Relaxed structures: Fm-3m Ir(100) on Fm-3m Ag(100)

9 cells of Ir(100) on 8 of Ag(100), with [01-1] along [001]; the film is strained by +0.4% and +0.4% in the plane and −0.3% along its normal. The learned potential PET-MAD placed the film on the substrate, for up to three pairs of terminations. DFT then relaxed up to 6 Å on each side of the interface, with the rest of the substrate held and the rest of the film rigid, and the same atoms of each slab alone.

The interface (Ag48Ir63), relaxed in r2SCAN+rVV10:
111
Lattice="5.7737 5.7737 0 -5.7737 5.7737 0 0 0 38.4" pbc="T T F"
Ag -1.446 1.445 7.281
Ag 1.441 1.445 7.281
Ag -4.333 4.332 7.281
Ag -1.446 4.332 7.281
Ag 1.441 4.332 7.281
Ag 4.328 4.332 7.281
Ag -1.446 7.219 7.281
Ag 1.441 7.219 7.281
Ag -0.002 2.887 9.289
Ag 2.885 2.887 9.289
Ag -2.889 5.774 9.289
Ag -0.002 5.774 9.289
Ag 2.885 5.774 9.289
Ag 5.772 5.774 9.289
Ag -0.002 8.661 9.289
Ag 2.885 8.661 9.289
Ag -1.443 1.445 11.335
Ag 1.444 1.445 11.335
Ag -4.33 4.332 11.335
Ag -1.443 4.332 11.335
Ag 1.444 4.332 11.335
Ag 4.331 4.332 11.335
Ag -1.443 7.219 11.335
Ag 1.444 7.219 11.335
Ag -2.865 2.906 13.343
Ag -0.016 5.756 13.342
Ag 2.91 5.758 13.343
Ag -0.015 8.683 13.342
Ag 0.021 0.024 13.372
Ag 0.02 2.865 13.371
Ag 2.867 2.87 13.365
Ag -2.908 5.793 13.367
Ag 1.453 7.22 15.213
Ag -1.371 1.445 15.397
Ag -1.442 4.326 15.357
Ag 1.447 4.263 15.375
Ag 4.334 4.338 15.358
Ag -4.328 4.402 15.382
Ag -1.51 7.22 15.36
Ag 1.439 1.444 15.638
Ag 2.799 5.849 17.293
Ag 0.075 5.859 17.267
Ag 0.077 8.571 17.274
Ag 2.806 8.591 17.295
Ag -2.732 5.651 17.535
Ag -2.734 8.793 17.531
Ag -0.129 3.05 17.565
Ag -0.138 11.387 17.574
Ir 1.515 7.231 19.678
Ir -0.409 1.458 19.777
Ir -2.318 3.397 19.779
Ir 1.512 3.383 19.771
Ir -4.261 5.307 19.773
Ir -0.423 5.293 19.782
Ir 3.456 5.293 19.779
Ir -2.333 7.231 19.766
Ir -0.422 9.172 19.781
Ir -0.412 3.386 21.621
Ir -2.33 5.305 21.617
Ir 1.515 5.309 21.588
Ir -4.258 7.232 21.601
Ir -0.407 7.232 21.587
Ir 3.437 7.232 21.589
Ir -2.33 9.159 21.617
Ir 1.515 9.154 21.588
Ir -0.412 11.078 21.622
Ir -0.41 1.458 23.534
Ir -2.34 3.378 23.537
Ir 1.517 3.384 23.533
Ir -4.257 5.307 23.534
Ir -0.405 5.313 23.537
Ir 3.434 5.312 23.537
Ir -2.333 7.232 23.533
Ir 1.515 7.232 23.523
Ir -0.405 9.151 23.537
Ir -0.409 3.383 25.457
Ir -2.334 5.307 25.457
Ir 1.515 5.307 25.457
Ir -4.258 7.232 25.457
Ir -0.409 7.232 25.457
Ir 3.44 7.232 25.457
Ir -2.334 9.157 25.457
Ir 1.515 9.157 25.457
Ir -0.409 11.081 25.457
Ir -0.409 1.458 27.382
Ir -2.334 3.382 27.382
Ir 1.515 3.382 27.382
Ir -4.258 5.307 27.382
Ir -0.409 5.307 27.382
Ir 3.44 5.307 27.382
Ir -2.334 7.231 27.382
Ir 1.515 7.231 27.382
Ir -0.409 9.156 27.382
Ir -0.407 3.381 29.305
Ir -2.332 5.306 29.305
Ir 1.517 5.306 29.305
Ir -4.257 7.23 29.305
Ir -0.407 7.23 29.305
Ir 3.442 7.23 29.305
Ir -2.332 9.155 29.305
Ir 1.517 9.155 29.305
Ir -0.407 11.079 29.305
Ir -0.405 1.456 31.119
Ir -2.329 3.381 31.119
Ir 1.52 3.381 31.119
Ir -4.254 5.305 31.119
Ir -0.405 5.305 31.119
Ir 3.445 5.305 31.119
Ir -2.329 7.23 31.119
Ir 1.52 7.23 31.119
Ir -0.405 9.154 31.119

The strained slab of Fm-3m Ir(100) alone (Ir63), relaxed in r2SCAN+rVV10:
63
Lattice="5.7737 5.7737 0 -5.7737 5.7737 0 0 0 25.6" pbc="T T F"
Ir -0.405 1.461 7.116
Ir -2.33 3.385 7.116
Ir 1.52 3.385 7.116
Ir -4.254 5.31 7.116
Ir -0.405 5.31 7.116
Ir 3.444 5.31 7.116
Ir -2.33 7.234 7.116
Ir 1.52 7.234 7.116
Ir -0.405 9.159 7.116
Ir -0.405 3.385 8.948
Ir -2.33 5.31 8.948
Ir 1.52 5.31 8.948
Ir -4.254 7.234 8.948
Ir -0.405 7.234 8.948
Ir 3.444 7.234 8.948
Ir -2.329 9.159 8.948
Ir 1.52 9.159 8.948
Ir -0.405 11.084 8.948
Ir -0.405 1.461 10.868
Ir -2.329 3.385 10.868
Ir 1.52 3.385 10.868
Ir -4.254 5.31 10.868
Ir -0.405 5.31 10.868
Ir 3.444 5.31 10.868
Ir -2.329 7.234 10.868
Ir 1.52 7.234 10.868
Ir -0.405 9.159 10.868
Ir -0.406 3.386 12.8
Ir -2.33 5.31 12.8
Ir 1.519 5.31 12.8
Ir -4.255 7.235 12.8
Ir -0.406 7.235 12.8
Ir 3.444 7.235 12.8
Ir -2.33 9.159 12.8
Ir 1.519 9.159 12.8
Ir -0.406 11.084 12.8
Ir -0.406 1.46 14.725
Ir -2.33 3.385 14.725
Ir 1.519 3.385 14.725
Ir -4.255 5.309 14.725
Ir -0.406 5.309 14.725
Ir 3.443 5.309 14.725
Ir -2.33 7.234 14.725
Ir 1.519 7.234 14.725
Ir -0.406 9.159 14.725
Ir -0.404 3.384 16.648
Ir -2.328 5.308 16.648
Ir 1.521 5.308 16.648
Ir -4.253 7.233 16.648
Ir -0.404 7.233 16.648
Ir 3.445 7.233 16.648
Ir -2.328 9.158 16.648
Ir 1.521 9.158 16.648
Ir -0.404 11.082 16.648
Ir -0.401 1.459 18.462
Ir -2.326 3.383 18.462
Ir 1.524 3.383 18.462
Ir -4.25 5.308 18.462
Ir -0.401 5.308 18.462
Ir 3.448 5.308 18.462
Ir -2.326 7.232 18.462
Ir 1.524 7.232 18.462
Ir -0.401 9.157 18.462
